Relaxed crystal structures

Li2Zn3S4 (P-42m), relaxed in r2SCAN:
{"group": "P-42m", "cell": {"a": 5.478, "c": 5.452}, "sites": [["Li", "1a", 0, 0, 0], ["Li", "1c", 0, 0, 0.5], ["Zn", "1d", 0.5, 0.5, 0], ["Zn", "2f", 0.5, 0, 0.5], ["S", "4n", 0.252, 0.252, 0.2537]]}

Li2Zn2S3 (P42/nmc), relaxed in r2SCAN:
{"group": "P4_2/nmc", "origin": 1, "cell": {"a": 3.886, "c": 16.443}, "sites": [["Li", "4d", 0, 0.5, 0.259], ["Zn", "4d", 0, 0.5, 0.0794], ["S", "2a", 0, 0, 0], ["S", "4c", 0, 0, 0.3372]]}

Zn2SiS4 (C2), relaxed in r2SCAN:
{"group": "I2", "cell": {"a": 5.38, "b": 9.956, "c": 16.183, "beta": 90.21}, "sites": [["Si", "2a", 0, 0, 0], ["Si", "4c", 0.0127, 0.0157, 0.3352], ["Zn", "2a", 0, 0.5232, 0], ["Zn", "2b", 0.5, 0.244, 0], ["Zn", "4c", 0.0074, 0.2515, 0.1685], ["Zn", "4c", -0.0138, 0.775, 0.1604], ["S", "4c", 0.2347, 0.1236, 0.0795], ["S", "4c", 0.25, 0.8966, 0.9259], ["S", "4c", 0.2258, 0.1407, 0.4153], ["S", "4c", 0.7656, 0.1276, 0.2594], ["S", "4c", 0.2321, 0.8941, 0.257], ["S", "4c", 0.7668, 0.8906, 0.4125]]}

Zn2SiS4 (I-4), relaxed in r2SCAN:
{"group": "I-4", "cell": {"a": 5.119, "c": 22.66}, "sites": [["Zn", "2a", 0, 0, 0], ["Zn", "4e", 0, 0, 0.3702], ["Zn", "2c", 0, 0.5, 0.25], ["Si", "4e", 0, 0, 0.1339], ["S", "8g", 0.2269, 0.2237, 0.074], ["S", "8g", 0.249, 0.7758, 0.1907]]}

Zn2SiS4 (C2221), relaxed in r2SCAN:
{"group": "C222_1", "cell": {"a": 8.784, "b": 9.12, "c": 7.301}, "sites": [["Zn", "4a", 0.1694, 0, 0], ["Zn", "4b", 0, 0.3355, 0.25], ["Si", "4b", 0, 0.6659, 0.25], ["S", "8c", 0.012, 0.1942, 0.516], ["S", "8c", 0.1901, 0.4809, 0.7644]]}

Zn2SiS4 (C2221), relaxed in HSEsol:
{"group": "C222_1", "cell": {"a": 8.689, "b": 9.063, "c": 7.248}, "sites": [["Zn", "4a", 0.1689, 0, 0], ["Zn", "4b", 0, 0.3357, 0.25], ["Si", "4b", 0, 0.6663, 0.25], ["S", "8c", 0.015, 0.1934, 0.5159], ["S", "8c", 0.1913, 0.4804, 0.7669]]}

Zn5Al4S11 (P1), relaxed in r2SCAN:
{"group": "P1", "cell": {"a": 5.365, "b": 8.366, "c": 9.871, "alpha": 105.21, "beta": 74.21, "gamma": 90.01}, "sites": [["Zn", "1a", 0.1818, 0.0909, 0.6364], ["Zn", "1a", 0.0899, 0.5731, 0.8205], ["Zn", "1a", 0.396, 0.1963, 0.2611], ["Zn", "1a", 0.9235, 0.4698, 0.1917], ["Zn", "1a", 0.4436, 0.7494, 0.0932], ["Al", "1a", 0.5506, 0.2806, 0.9137], ["Al", "1a", 0.8142, 0.9148, 0.3571], ["Al", "1a", 0.6332, 0.8281, 0.7263], ["Al", "1a", 0.7302, 0.3821, 0.5415], ["S", "1a", 0.2155, 0.2372, 0.0841], ["S", "1a", 0.487, 0.8681, 0.5413], ["S", "1a", 0.7522, 0.5076, -0.0005], ["S", "1a", 0.0199, 0.1506, 0.4526], ["S", "1a", 0.2968, 0.7983, 0.906], ["S", "1a", 0.5663, 0.4298, 0.3732], ["S", "1a", 0.8366, 0.053, 0.8217], ["S", "1a", 0.1149, 0.7043, 0.2819], ["S", "1a", 0.3957, 0.3301, 0.7273], ["S", "1a", 0.6784, 0.9652, 0.1786], ["S", "1a", 0.9336, 0.6044, 0.63]]}
